Relaxed surfaces of ZnBe3Te4 (P-43m)

Miller indices refer to the conventional cell with roughly a = 5.8 Å. A slab's termination, or an adsorbate's site, needn't be the most stable one. Unless it was free, the lattice is the bulk crystal's, which may come from another functional.

A (110) slab (9 Be, 12 Te and 3 Zn atoms), relaxed in r2SCAN with the first 8 atoms held:
24
Lattice="5.7775 0 0 0 8.1706 0 0 0 24.5508" pbc="T T F"
Be 0 0 11.215
Te 4.278 1.965 11.215
Zn 0 4.085 11.215
Te 4.278 6.205 11.215
Te 1.499 0 13.18
Be 2.889 2.043 13.258
Te 1.499 4.085 13.335
Be 2.889 6.128 13.258
Te 4.164 2.154 7.018
Te 4.164 6.017 7.018
Zn 5.389 0 7.581
Be 5.376 4.085 7.665
Be 2.913 2.043 9.131
Te 1.514 4.085 9.088
Be 2.913 6.128 9.131
Te 1.531 0 9.26
Te 4.309 2.113 15.273
Be 0.006 4.085 15.336
Te 4.309 6.057 15.273
Zn 0.087 0 15.419
Be 2.511 2.07 16.841
Be 2.511 6.101 16.841
Te 1.334 4.085 17.412
Te 1.562 0 17.598

A (100) slab (9 Be, 12 Te and 3 Zn atoms), relaxed in r2SCAN:
24
Lattice="5.7775 0 0 0 5.7775 0 0 0 31.5925" pbc="T T F"
Be 2.889 0 8.438
Te 4.354 1.668 8.443
Te 1.423 4.109 8.443
Zn 0 0 9.948
Be 2.889 2.889 10.057
Te 1.49 1.482 11.525
Te 4.288 4.296 11.525
Be 2.889 0 12.915
Be 0 2.889 12.909
Te 4.276 1.505 14.299
Te 1.502 4.273 14.299
Zn 0 0 15.796
Be 2.889 2.889 15.796
Te 1.505 1.502 17.294
Te 4.273 4.276 17.294
Be 2.889 0 18.684
Be 0 2.889 18.677
Te 4.296 1.49 20.067
Te 1.482 4.288 20.067
Be 2.889 2.889 21.536
Zn 0 0 21.645
Te 1.668 1.423 23.15
Te 4.109 4.354 23.15
Be 0 2.889 23.154

A (210) slab (12 Be, 16 Te and 4 Zn atoms), relaxed in r2SCAN with the first 14 atoms held:
32
Lattice="5.7775 0 0 0 12.9189 0 0 0 25.887" pbc="T T F"
Be 2.889 5.168 11.006
Be 0 11.627 11.006
Te 4.278 0.572 11.627
Te 1.499 7.081 11.725
Zn 0 2.584 12.298
Be 2.889 9.043 12.298
Te 1.499 11.006 12.87
Te 4.278 4.595 12.968
Be 2.889 0 13.589
Be 0 6.459 13.589
Te 4.278 8.324 14.211
Te 1.499 1.913 14.309
Be 2.889 3.876 14.881
Zn 0 10.335 14.881
Te 3.96 2.198 7.649
Zn 5.652 0.515 8.095
Be 5.273 3.762 8.936
Te 4.094 5.785 8.932
Te 1.597 12.065 9.102
Be 2.798 1.231 9.703
Zn 5.385 7.622 10.12
Te 1.447 3.255 10.254
Te 4.223 9.838 10.363
Te 1.366 5.756 15.547
Te 4.254 12.36 15.525
Be 2.485 7.827 15.687
Be 5.7 1.358 16.174
Te 4.387 3.345 16.837
Be 2.413 11.677 16.913
Te 1.451 9.539 16.99
Be 2.797 1.858 17.389
Te 1.214 0.444 18.154

A (331) slab (24 Be, 32 Te and 8 Zn atoms), relaxed in r2SCAN with the first 27 atoms held:
64
Lattice="8.1706 0 0 4.0853 17.8074 0 0 0 23.9324" pbc="T T F"
Te 2.12 2.29 9.831
Te 6.05 2.29 9.831
Te 4.085 11.282 9.932
Be 4.085 3.749 10.175
Zn 8.171 3.749 10.175
Be 6.128 12.653 10.175
Be 10.213 12.653 10.175
Te 8.171 16.941 11.106
Te 2.12 7.913 11.157
Te 6.05 7.913 11.157
Te 4.085 16.906 11.257
Be 2.043 0.469 11.501
Be 6.128 0.469 11.501
Be 4.085 9.372 11.501
Zn 8.171 9.372 11.501
Te 4.085 4.757 12.432
Te 6.05 13.537 12.482
Te 10.291 13.537 12.482
Te 8.171 4.722 12.583
Be 2.043 6.092 12.826
Be 6.128 6.092 12.826
Be 4.085 14.996 12.826
Zn 8.171 14.996 12.826
Te 1.965 1.352 13.808
Te 6.205 1.352 13.808
Te 4.085 10.381 13.757
Te 8.171 10.345 13.908
Te 8.171 0.054 7.032
Te 6.252 8.69 7.102
Te 10.09 8.69 7.102
Te 8.171 17.608 7.16
Be 2.066 0.802 7.937
Be 6.105 0.802 7.937
Zn 4.085 9.714 7.877
Be 8.171 9.713 8.002
Te 8.171 5.595 8.411
Te 4.085 5.502 8.501
Te 6.215 14.346 8.482
Te 10.127 14.346 8.482
Zn 4.085 15.789 8.699
Be 2.047 6.842 8.752
Be 6.123 6.842 8.752
Be 8.171 15.722 8.781
Te 8.171 11.323 9.819
Be 8.171 2.816 14.189
Zn 4.085 2.872 14.241
Be 6.12 11.74 14.181
Be 10.221 11.74 14.181
Be 8.171 8.244 14.944
Zn 4.085 8.254 15.049
Be 6.133 17.148 14.962
Be 10.208 17.148 14.962
Te 4.085 15.98 15.208
Te 1.94 6.928 15.274
Te 6.23 6.928 15.274
Te 8.171 16.036 15.515
Be 8.171 13.742 16.225
Be 2.009 4.772 16.31
Be 6.162 4.772 16.31
Zn 4.085 13.673 16.321
Te 8.171 3.524 16.587
Te 6.255 12.419 16.577
Te 10.086 12.419 16.577
Te 4.085 3.719 16.795
